Relaxed structures: Pm-3m ScF3(100) on I4mm Pb2ZrTiO6(110) [perovskite (100)]

2 cells of ScF3(100) on 1 of Pb2ZrTiO6(110), with [01-1] along [1-11]; the film is strained by +2.8% and −0.3% in the plane and +0.0% along its normal. The learned potential PET-MAD placed the film on the substrate, for up to three pairs of terminations. DFT then relaxed up to 6 Å on each side of the interface, with the rest of the substrate held and the rest of the film rigid, and the same atoms of each slab alone.

The interface (30 F, 30 O, 10 Pb, 10 Sc, 5 Ti and 5 Zr atoms), relaxed in r2SCAN+rVV10:
90
Lattice="5.7721 0 0 -0.1768 5.7694 0 0 0 51.84" pbc="T T F"
Pb 1.294 1.429 6.602
O 4.803 1.557 6.575
O 1.717 3.702 6.705
Pb 4.093 3.868 6.677
Ti 1.471 4.09 8.528
O -0.027 5.159 8.469
O 2.817 5.53 8.491
Zr 4.496 1.132 8.569
O 3.432 2.859 8.627
O 0.627 2.264 8.67
O 1.743 3.917 10.537
Pb 4.185 4.1 10.631
O 4.72 1.108 10.659
Pb 1.432 1.331 10.686
Ti 4.495 1.239 12.616
O 0.276 2.449 12.616
O 3.178 2.515 12.616
Zr 1.508 4.136 12.616
O 3.156 5.418 12.616
O 0.105 5.496 12.616
O 4.691 1.049 14.566
Pb 1.448 1.395 14.625
Pb 4.246 4.279 14.625
O 1.716 3.934 14.684
Zr 4.482 1.251 16.634
O 0.358 2.534 16.634
O 3.08 2.611 16.634
Ti 1.52 4.124 16.634
O 3.074 5.334 16.634
O 0.204 5.4 16.634
Pb 1.448 1.395 18.643
O 1.716 3.934 18.585
Pb 4.246 4.279 18.643
O 4.691 1.049 18.702
O 0.286 2.444 20.587
O 3.195 2.525 20.619
Zr 1.506 4.134 20.625
Ti 4.497 1.272 20.655
O 3.154 5.432 20.692
O 0.107 5.489 20.683
O 4.737 1.13 22.641
Pb 1.393 1.371 22.731
O 1.693 3.837 22.69
Pb 4.249 4.369 22.664
O 2.966 5.45 24.278
Ti 1.472 4.11 24.528
O 0.303 2.595 24.602
Zr 4.445 1.236 24.727
O 0.117 5.337 24.893
O 2.999 2.565 25.1
F 1.949 4.482 26.413
F 4.552 0.904 26.803
F 1.564 1.025 27.191
F 4.34 3.901 27.183
Sc 2.652 2.702 27.256
Sc 0.127 5.157 27.251
F 0.981 3.469 28.184
F 3.22 2.399 29.141
F -0.116 5.645 29.149
F 1.645 1.125 31.15
F 4.531 1.125 31.15
Sc 3.044 2.567 31.15
F 1.557 4.009 31.15
F 4.443 4.009 31.15
Sc 0.07 5.452 31.15
F 3.044 2.567 33.166
F 0.07 5.452 33.166
F 1.645 1.125 35.182
F 4.531 1.125 35.182
Sc 3.044 2.567 35.182
F 1.557 4.009 35.182
F 4.443 4.009 35.182
Sc 0.07 5.452 35.182
F 3.044 2.567 37.199
F 0.07 5.452 37.199
F 1.645 1.125 39.215
F 4.531 1.125 39.215
Sc 3.044 2.567 39.215
F 1.557 4.009 39.215
F 4.443 4.009 39.215
Sc 0.07 5.452 39.215
F 3.05 2.572 41.206
F 0.066 5.451 41.23
Sc 3.045 2.563 43.13
F 1.673 1.159 43.326
F 4.481 1.158 43.306
F 1.604 3.963 43.304
F 4.412 3.97 43.356
Sc 0.071 5.446 43.404
F 0.086 5.473 45.231

The strained slab of Pm-3m ScF3(100) alone (30 F and 10 Sc atoms), relaxed in r2SCAN+rVV10:
40
Lattice="5.7721 0 0 -0.1768 5.7694 0 0 0 33.6" pbc="T T F"
F 3.086 2.616 6.776
F 1.61 1.089 8.614
Sc 3.039 2.565 8.606
F 4.565 1.075 8.684
F 1.505 4.045 8.691
F 4.468 4.039 8.716
Sc 0.065 5.45 8.84
F 3.03 2.556 10.746
F 0.091 5.484 10.766
F 1.643 1.129 12.763
F 4.529 1.129 12.763
Sc 3.042 2.571 12.763
F 1.554 4.013 12.763
F 4.44 4.013 12.763
Sc 0.067 5.456 12.763
F 3.042 2.571 14.779
F 0.067 5.456 14.779
F 1.643 1.129 16.795
F 4.529 1.129 16.795
Sc 3.042 2.571 16.795
F 1.554 4.013 16.795
F 4.44 4.013 16.795
Sc 0.067 5.456 16.795
F 3.042 2.571 18.811
F 0.067 5.456 18.811
F 1.643 1.129 20.827
F 4.529 1.129 20.827
Sc 3.042 2.571 20.827
F 1.554 4.013 20.827
F 4.44 4.013 20.827
Sc 0.067 5.456 20.827
F 3.047 2.577 22.819
F 0.064 5.455 22.843
Sc 3.042 2.567 24.743
F 1.671 1.163 24.939
F 4.479 1.163 24.919
F 1.602 3.967 24.917
F 4.409 3.974 24.969
Sc 0.068 5.45 25.017
F 0.083 5.477 26.844

The interface (30 F, 30 O, 10 Pb, 10 Sc, 5 Ti and 5 Zr atoms), relaxed in r2SCAN+rVV10:
90
Lattice="5.7721 0 0 -0.1768 5.7694 0 0 0 53.76" pbc="T T F"
O 0.216 2.483 6.684
O 0.097 5.491 6.749
O 3.113 5.479 6.692
O 3.178 2.519 6.771
Zr 1.514 4.131 6.767
Ti 4.5 1.241 6.868
Pb 4.305 4.229 8.536
Pb 1.519 1.359 8.56
O 4.66 1.079 8.663
O 1.671 3.965 8.715
Zr 4.483 1.246 10.744
O 0.354 2.541 10.733
O 3.076 2.591 10.695
Ti 1.515 4.126 10.736
O 3.079 5.32 10.729
O 0.221 5.396 10.719
Pb 1.448 1.395 12.719
O 1.716 3.934 12.66
Pb 4.246 4.279 12.719
O 4.691 1.049 12.778
Ti 4.495 1.239 14.728
O 0.276 2.449 14.728
O 3.178 2.515 14.728
Zr 1.508 4.136 14.728
O 3.156 5.418 14.728
O 0.105 5.496 14.728
O 4.691 1.049 16.679
Pb 1.448 1.395 16.738
Pb 4.246 4.279 16.738
O 1.716 3.934 16.796
Zr 4.482 1.251 18.747
O 0.358 2.534 18.747
O 3.08 2.611 18.747
Ti 1.52 4.124 18.747
O 3.074 5.334 18.747
O 0.204 5.4 18.747
Pb 1.509 1.406 20.674
O 1.654 3.916 20.707
Pb 4.404 4.334 20.741
O 4.708 1.021 20.821
O 0.52 2.219 22.672
Ti 4.509 1.297 22.806
Zr 1.626 4.127 22.794
O -0.124 5.164 22.751
O 2.94 5.68 22.836
O 3.388 2.758 22.861
O 4.898 1.07 24.632
Pb 1.385 1.517 24.712
Pb 4.687 4.474 24.713
O 1.21 3.787 24.799
F 0.036 5.704 26.971
Sc 0.13 0.02 28.811
F 1.542 1.506 28.822
F 4.374 1.5 28.838
F 4.29 4.327 28.832
F 1.478 4.315 28.937
Sc 2.923 2.91 28.973
F 0.126 0.025 30.913
F 2.95 2.878 30.912
Sc 0.136 0.013 32.918
F 1.535 1.455 32.918
F 4.421 1.455 32.918
Sc 2.934 2.897 32.918
F 1.446 4.34 32.918
F 4.332 4.34 32.918
F 0.136 0.013 34.934
F 2.934 2.897 34.934
Sc 0.136 0.013 36.95
F 1.535 1.455 36.95
F 4.421 1.455 36.95
Sc 2.934 2.897 36.95
F 1.446 4.34 36.95
F 4.332 4.34 36.95
F 0.136 0.013 38.966
F 2.934 2.897 38.966
Sc 0.136 0.013 40.982
F 1.535 1.455 40.982
F 4.421 1.455 40.982
Sc 2.934 2.897 40.982
F 1.446 4.34 40.982
F 4.332 4.34 40.982
F 0.142 0.018 42.974
F 2.93 2.897 42.997
Sc 0.137 0.008 44.897
F 1.504 1.415 45.123
F 4.468 1.409 45.071
F 1.396 4.373 45.073
F 4.36 4.374 45.093
Sc 2.935 2.892 45.171
F 2.95 2.918 46.998
